Relaxed structures from a DFT study of the ligand transfer F* + Hacac → acac* + HF, which hands acac to a top In atom (originally bonded to 3 O and 3 F) on fluorinated bixbyite In2O3(111), with 3.4 F per nm²

They can include metastable forms and reference structures, such as a clean host or a free molecule. Learned potentials proposed many of the starting structures, and made any amorphous part.

A slab (C5F12H8In48O68), relaxed in r2SCAN+rVV10 with the first 43 atoms held:
141
Lattice="14.3236 0 0 -7.1618 12.4046 0 0 0 25" pbc="T T F"
F 4.151 0.143 6.001
F 12.12 3.526 6
F 5.206 8.733 6
F -0.077 6.39 6.285
F 1.662 9.144 6.285
F -1.592 9.274 6.285
O 3.451 6.006 6.653
O -3.689 6.41 6.653
O 0.23 12.391 6.653
O 8.844 3.03 6.839
O 5.36 3.228 6.839
O 7.274 6.145 6.839
O 10.521 0.148 6.889
O 2.026 3.216 6.889
O 8.93 9.039 6.889
In -1.907 5.341 7.19
In 3.485 8.084 7.189
In -1.586 11.382 7.19
In 3.672 1.929 7.34
In 7.034 1.99 7.258
In 10.812 2.217 7.339
In 9.079 5.097 7.258
In 5.366 5.315 7.258
In 6.993 8.256 7.339
In -0.003 8.269 7.433
In 1.715 5.209 7.535
In -3.512 8.311 7.536
In 1.789 11.287 7.535
In 0.351 2.24 7.654
In -5.401 10.977 7.654
In 5.042 11.591 7.654
O 1.878 0.639 7.798
O 12.827 1.309 7.797
O 6.772 10.455 7.797
O -0.246 4.362 8.107
O 3.502 10.012 8.106
O -3.265 10.432 8.107
O 5.278 0.785 8.201
O 11.001 4.179 8.202
O 5.2 7.438 8.201
O -1.668 7.31 8.318
O 1.661 7.307 8.317
O -0.001 10.191 8.318
O 7.311 2.259 9.324
O 5.471 4.967 9.339
O 8.727 5.241 9.338
O 10.54 1.839 9.526
O 3.489 2.351 9.532
O 7.459 8.216 9.57
O 1.954 4.876 9.698
O -3.914 8.286 9.733
O 1.958 11.639 9.704
O 0.29 2.016 9.82
O -5.563 11.133 9.835
O 5.249 11.651 9.826
In 2.063 0.872 10.14
In 12.532 1.354 10.126
In 6.869 10.193 10.131
In 5.416 1.294 10.209
In 10.486 4.036 10.195
In 5.587 7.071 10.211
In 0.01 4.134 10.295
In -3.575 10.334 10.334
In 3.553 10.337 10.303
In 7.178 4.147 10.363
In 8.745 1.197 10.456
In 3.839 4.226 10.461
In 1.791 6.921 10.466
In -2.056 7.406 10.49
In 0.246 10.485 10.482
In 8.919 6.999 10.558
O -0.288 6.238 10.758
O 1.877 9.025 10.79
O -1.619 9.543 10.824
O -1.927 3.39 10.911
O 5.165 9.049 10.91
O -3.272 12.381 10.925
O 6.88 0.056 11.107
O 10.818 5.908 11.123
O 3.78 6.437 11.127
O 5.614 3.055 11.378
O 8.887 3.32 11.378
O 7.053 6.063 11.403
O 12.619 0.947 12.267
O 1.651 1.009 12.264
O 7.118 10.517 12.28
O 9.108 0.836 12.463
O 0.291 3.918 12.463
O 3.357 4.096 12.464
O -3.919 10.221 12.54
O 3.596 10.662 12.509
O 9.137 7.491 12.657
O 1.492 6.959 12.802
O -1.889 7.561 12.75
O 0.352 10.206 12.84
In -0.337 6.008 12.942
In 2.07 9.079 12.977
In -0.022 0.049 13.129
In -1.683 3.005 13.069
In 5.299 9.402 13.063
In -1.785 9.661 13.072
In -3.679 12.367 13.098
In 7.307 0.006 13.312
In 3.508 6.059 13.32
In 10.71 6.17 13.291
In 1.908 2.94 13.415
In 8.946 2.911 13.45
In 8.632 9.403 13.39
In 10.819 0.174 13.452
In 5.24 3.166 13.459
In 7.295 6.268 13.487
O -1.947 4.953 13.734
O -1.79 11.677 13.686
O 3.749 8.136 13.771
O 7.04 2.109 13.887
O 8.955 4.995 13.898
O 5.472 5.238 13.891
O 6.839 8.29 13.921
O 3.653 1.862 14.009
O 10.887 2.243 14.013
F -0.001 1.923 14.304
F 5.482 11.529 14.32
F -5.601 11.593 14.292
F 2.167 4.767 14.628
F 1.946 11.922 14.651
F -2.127 9.05 15.15
H -2.741 8.159 15.272
O -4.9 9.071 15.338
O -3.257 7.005 15.353
H 10.478 4.555 16.084
H 6.859 9.006 16.331
C 10.385 6.638 16.41
C 8.919 8.612 16.401
C 10.677 5.263 16.896
H 7.828 10.36 16.904
C 9.441 7.446 17.013
C 7.708 9.278 16.968
H -2.582 5.176 17.122
H 10.083 4.995 17.766
H 8.968 7.088 17.917
H 7.499 8.974 17.991

A slab (C5F12H8In48O68), relaxed in r2SCAN+rVV10 with the first 43 atoms held:
141
Lattice="14.3236 0 0 -7.1618 12.4046 0 0 0 25" pbc="T T F"
F 4.151 0.143 6.001
F 12.12 3.526 6
F 5.206 8.733 6
F -0.077 6.39 6.285
F 1.662 9.144 6.285
F -1.592 9.274 6.285
O 3.451 6.006 6.653
O -3.689 6.41 6.653
O 0.23 12.391 6.653
O 8.844 3.03 6.839
O 5.36 3.228 6.839
O 7.274 6.145 6.839
O 10.521 0.148 6.889
O 2.026 3.216 6.889
O 8.93 9.039 6.889
In -1.907 5.341 7.19
In 3.485 8.084 7.189
In -1.586 11.382 7.19
In 3.672 1.929 7.34
In 7.034 1.99 7.258
In 10.812 2.217 7.339
In 9.079 5.097 7.258
In 5.366 5.315 7.258
In 6.993 8.256 7.339
In -0.003 8.269 7.433
In 1.715 5.209 7.535
In -3.512 8.311 7.536
In 1.789 11.287 7.535
In 0.351 2.24 7.654
In -5.401 10.977 7.654
In 5.042 11.591 7.654
O 1.878 0.639 7.798
O 12.827 1.309 7.797
O 6.772 10.455 7.797
O -0.246 4.362 8.107
O 3.502 10.012 8.106
O -3.265 10.432 8.107
O 5.278 0.785 8.201
O 11.001 4.179 8.202
O 5.2 7.438 8.201
O -1.668 7.31 8.318
O 1.661 7.307 8.317
O -0.001 10.191 8.318
O 7.316 2.235 9.332
O 5.441 4.949 9.327
O 8.717 5.207 9.327
O 10.554 1.841 9.547
O 3.478 2.341 9.533
O 7.439 8.211 9.534
O 1.934 4.875 9.707
O -3.916 8.282 9.703
O 1.97 11.646 9.715
O 0.286 2.015 9.839
O -5.552 11.138 9.82
O 5.265 11.652 9.84
In 2.061 0.865 10.144
In 6.888 10.179 10.142
In 5.419 1.287 10.207
In 12.533 1.34 10.189
In 10.495 4.042 10.206
In 5.557 7.073 10.211
In 0.001 4.137 10.307
In -3.581 10.33 10.305
In 3.576 10.36 10.336
In 7.15 4.133 10.352
In 8.763 1.199 10.491
In 3.82 4.216 10.463
In 1.785 6.927 10.47
In 8.895 6.976 10.46
In -2.066 7.392 10.467
In 0.274 10.482 10.474
O -0.293 6.25 10.785
O 1.914 9.029 10.793
O -1.608 9.528 10.771
O -1.924 3.386 10.932
O 5.173 9.053 10.941
O -3.26 12.373 10.931
O 6.876 0.047 11.128
O 10.846 5.919 11.126
O 3.759 6.423 11.127
O 5.591 3.044 11.377
O 8.87 3.328 11.364
O 6.987 6.029 11.377
O 7.23 10.455 12.246
O 1.663 0.972 12.285
O 12.635 0.936 12.367
O 9.115 0.846 12.508
O 0.253 3.937 12.508
O 3.323 4.084 12.467
O 9.033 7.465 12.458
O -3.88 10.203 12.497
O 3.62 10.697 12.578
O 1.49 6.975 12.831
O -1.879 7.622 12.813
O 0.357 10.188 12.792
In -0.351 6.039 12.969
In 2.112 9.1 12.979
In -1.772 9.684 12.959
In -1.706 3.069 13.09
In 5.378 9.4 13.105
In -3.673 12.345 13.096
In -7.143 12.378 13.139
In 7.287 0.015 13.314
In 3.497 6.055 13.321
In 10.647 6.338 13.319
In 1.889 2.92 13.431
In 8.919 2.982 13.434
In 8.75 9.289 13.42
In 5.22 3.173 13.456
In 7.272 6.284 13.456
In 10.787 0.194 13.591
O 3.793 8.13 13.749
O -2.009 5.067 13.772
O -1.798 11.615 13.755
O 7.027 2.132 13.887
O 10.855 2.356 13.944
O 8.948 5.065 13.897
O 5.452 5.242 13.882
O 3.656 1.841 14.012
O 6.933 8.297 14.004
F 0.077 1.9 14.331
F 5.711 11.264 14.288
F -5.51 11.421 14.302
F -4.133 8.138 14.637
F 2.17 4.736 14.655
F 1.725 11.873 14.665
O 11.366 0.279 15.775
H 9.1 1.371 16.061
H 5.769 12.274 16.097
C 11.179 1.273 16.547
H 9.858 2.945 16.491
O 13.775 0.137 16.562
C 9.821 1.875 16.703
C 13.519 1.227 17.244
H 1.131 2.051 17.187
C 12.259 1.786 17.302
H 9.5 1.763 17.743
C 0.377 1.793 17.936
H 12.101 2.654 17.924
H 0.122 2.678 18.513
H 0.822 1.038 18.587

A slab (C5F12H8In48O68), relaxed in r2SCAN+rVV10 with the first 43 atoms held:
141
Lattice="14.3236 0 0 -7.1618 12.4046 0 0 0 25" pbc="T T F"
F 4.151 0.143 6.001
F 12.12 3.526 6
F 5.206 8.733 6
F -0.077 6.39 6.285
F 1.662 9.144 6.285
F -1.592 9.274 6.285
O 3.451 6.006 6.653
O -3.689 6.41 6.653
O 0.23 12.391 6.653
O 8.844 3.03 6.839
O 5.36 3.228 6.839
O 7.274 6.145 6.839
O 10.521 0.148 6.889
O 2.026 3.216 6.889
O 8.93 9.039 6.889
In -1.907 5.341 7.19
In 3.485 8.084 7.189
In -1.586 11.382 7.19
In 3.672 1.929 7.34
In 7.034 1.99 7.258
In 10.812 2.217 7.339
In 9.079 5.097 7.258
In 5.366 5.315 7.258
In 6.993 8.256 7.339
In -0.003 8.269 7.433
In 1.715 5.209 7.535
In -3.512 8.311 7.536
In 1.789 11.287 7.535
In 0.351 2.24 7.654
In -5.401 10.977 7.654
In 5.042 11.591 7.654
O 1.878 0.639 7.798
O 12.827 1.309 7.797
O 6.772 10.455 7.797
O -0.246 4.362 8.107
O 3.502 10.012 8.106
O -3.265 10.432 8.107
O 5.278 0.785 8.201
O 11.001 4.179 8.202
O 5.2 7.438 8.201
O -1.668 7.31 8.318
O 1.661 7.307 8.317
O -0.001 10.191 8.318
O 7.309 2.251 9.329
O 5.434 4.945 9.334
O 8.72 5.212 9.327
O 10.548 1.854 9.531
O 3.479 2.343 9.548
O 7.446 8.215 9.53
O 1.936 4.871 9.718
O -3.91 8.29 9.708
O 1.966 11.656 9.702
O 0.292 2.014 9.839
O -5.564 11.143 9.837
O 5.258 11.642 9.82
In 12.528 1.349 10.138
In 6.875 10.178 10.137
In 2.057 0.875 10.176
In 5.416 1.296 10.206
In 10.505 4.055 10.211
In 5.559 7.059 10.207
In 0.016 4.122 10.335
In -3.584 10.33 10.308
In 3.571 10.339 10.302
In 7.159 4.142 10.359
In 8.755 1.212 10.462
In 3.814 4.212 10.502
In 1.772 6.925 10.473
In 8.899 6.984 10.463
In -2.056 7.393 10.472
In 0.269 10.498 10.467
O -0.307 6.223 10.792
O 1.89 9.037 10.765
O -1.606 9.534 10.788
O -1.915 3.392 10.942
O 5.175 9.033 10.926
O -3.261 12.372 10.924
O 6.87 0.056 11.129
O 10.836 5.939 11.12
O 3.759 6.416 11.132
O 5.601 3.053 11.379
O 8.889 3.336 11.379
O 6.999 6.037 11.378
O 12.593 0.919 12.246
O 1.667 0.981 12.345
O 7.162 10.463 12.274
O 9.121 0.857 12.464
O 3.336 4.076 12.525
O 9.03 7.483 12.467
O -3.89 10.222 12.518
O 3.615 10.661 12.498
O 0.287 3.905 12.574
O 1.471 7.019 12.764
O -1.864 7.627 12.83
O 0.378 10.228 12.815
In -0.33 6.017 12.984
In 2.106 9.099 12.953
In -1.76 9.688 12.972
In -1.702 3.041 13.108
In 5.359 9.4 13.091
In -3.647 12.351 13.077
In 7.13 12.389 13.104
In 7.329 0.017 13.321
In 3.515 6.083 13.318
In 10.654 6.35 13.314
In 10.836 0.177 13.425
In 8.739 9.302 13.441
In 8.973 2.961 13.457
In 5.271 3.181 13.458
In 7.293 6.289 13.458
In 1.935 2.946 13.588
O -2.029 5.051 13.718
O 3.785 8.15 13.755
O -1.772 11.614 13.765
O 7.074 2.121 13.891
O 8.974 5.056 13.884
O 5.483 5.251 13.882
O 3.749 1.817 13.986
O 10.893 2.246 14.044
O 6.92 8.31 14.008
F -0.204 1.789 14.261
F -5.612 11.386 14.338
F 5.485 11.475 14.307
F 2.121 5.038 14.593
F -4.143 8.151 14.649
F 1.959 11.923 14.646
O 1.659 2.817 15.841
H 0.413 3.763 15.999
H 3.166 0.861 16.17
O -0.55 3.887 16.276
H 11.449 2.613 16.542
C 1.347 1.86 16.627
H -5.302 12.192 16.765
C 2.332 0.765 16.864
C -0.847 2.834 17.001
C 0.092 1.854 17.269
C 12.064 2.776 17.436
H 2.708 0.845 17.888
H -0.179 1.024 17.904
H 11.76 3.732 17.864
H 11.891 1.969 18.144

A slab (C5F11H7In48O68), relaxed in r2SCAN+rVV10 with the first 43 atoms held:
139
Lattice="14.3236 0 0 -7.1618 12.4046 0 0 0 25" pbc="T T F"
F 4.151 0.143 6.001
F 12.12 3.526 6
F 5.206 8.733 6
F -0.077 6.39 6.285
F 1.662 9.144 6.285
F -1.592 9.274 6.285
O 3.451 6.006 6.653
O -3.689 6.41 6.653
O 0.23 12.391 6.653
O 8.844 3.03 6.839
O 5.36 3.228 6.839
O 7.274 6.145 6.839
O 10.521 0.148 6.889
O 2.026 3.216 6.889
O 8.93 9.039 6.889
In -1.907 5.341 7.19
In 3.485 8.084 7.189
In -1.586 11.382 7.19
In 3.672 1.929 7.34
In 7.034 1.99 7.258
In 10.812 2.217 7.339
In 9.079 5.097 7.258
In 5.366 5.315 7.258
In 6.993 8.256 7.339
In -0.003 8.269 7.433
In 1.715 5.209 7.535
In -3.512 8.311 7.536
In 1.789 11.287 7.535
In 0.351 2.24 7.654
In -5.401 10.977 7.654
In 5.042 11.591 7.654
O 1.878 0.639 7.798
O 12.827 1.309 7.797
O 6.772 10.455 7.797
O -0.246 4.362 8.107
O 3.502 10.012 8.106
O -3.265 10.432 8.107
O 5.278 0.785 8.201
O 11.001 4.179 8.202
O 5.2 7.438 8.201
O -1.668 7.31 8.318
O 1.661 7.307 8.317
O -0.001 10.191 8.318
O 7.313 2.239 9.326
O 5.458 4.952 9.33
O 8.731 5.226 9.335
O 10.552 1.84 9.53
O 3.491 2.339 9.532
O 7.451 8.222 9.555
O 1.944 4.876 9.702
O -3.915 8.286 9.72
O 1.969 11.643 9.705
O 0.286 2.031 9.813
O -5.568 11.139 9.84
O 5.267 11.647 9.837
In 2.059 0.879 10.14
In 12.541 1.353 10.142
In 5.413 1.277 10.212
In 10.493 4.043 10.202
In 5.579 7.071 10.21
In 6.887 10.188 10.186
In 0.001 4.14 10.301
In -3.61 10.323 10.341
In 3.574 10.338 10.308
In 7.169 4.129 10.353
In 8.758 1.199 10.461
In 3.832 4.219 10.458
In 1.792 6.922 10.467
In 8.9 6.993 10.512
In -2.06 7.402 10.472
In 0.266 10.487 10.466
O -0.296 6.254 10.77
O 1.89 9.028 10.784
O -1.622 9.543 10.791
O -1.929 3.396 10.927
O 5.184 9.05 10.931
O -3.272 12.356 10.946
O 6.876 0.042 11.125
O 10.846 5.923 11.125
O 3.775 6.437 11.125
O 5.606 3.039 11.374
O 8.888 3.316 11.375
O 7.023 6.026 11.373
O 1.641 1.055 12.229
O 12.65 0.954 12.279
O 7.186 10.482 12.366
O 9.126 0.83 12.463
O 0.265 3.948 12.484
O 3.336 4.096 12.453
O 9.081 7.479 12.541
O 3.619 10.656 12.513
O -3.926 10.186 12.593
O 1.492 6.967 12.804
O -1.859 7.62 12.826
O 0.367 10.205 12.824
In -0.34 6.025 12.951
In 2.096 9.082 12.969
In -1.777 9.693 12.965
In 0.014 0.039 13.148
In -1.688 3.038 13.088
In 5.336 9.39 13.096
In -3.683 12.366 13.112
In 3.508 6.052 13.32
In 10.667 6.243 13.294
In 0.163 12.401 13.321
In 10.848 0.174 13.444
In 1.9 2.936 13.41
In 8.957 2.912 13.45
In 5.239 3.151 13.453
In 7.275 6.219 13.454
In 8.69 9.268 13.56
O -1.784 11.624 13.75
O -1.985 5.021 13.76
O 3.757 8.13 13.773
O 7.049 2.091 13.878
O 8.956 4.994 13.883
O 5.455 5.206 13.888
O 6.825 8.197 13.899
O 3.666 1.862 14.001
O 10.898 2.247 14.007
F 0.012 1.945 14.304
F 5.484 11.549 14.329
F -5.45 11.823 14.293
F 2.161 4.762 14.628
F 1.951 11.91 14.644
O -4.064 7.79 14.865
O 8.383 9.75 15.627
H -1.978 6.731 16.1
C -3.884 7.683 16.142
H 10.993 5.635 16.287
C -2.945 6.612 16.596
C 8.809 9.451 16.773
C -4.522 8.492 17.067
H -2.803 6.612 17.674
H 7.081 10.09 17.83
H -5.94 11.262 17.783
C 8.164 10.199 17.904
H -4.279 8.338 18.108
H 8.505 9.866 18.881
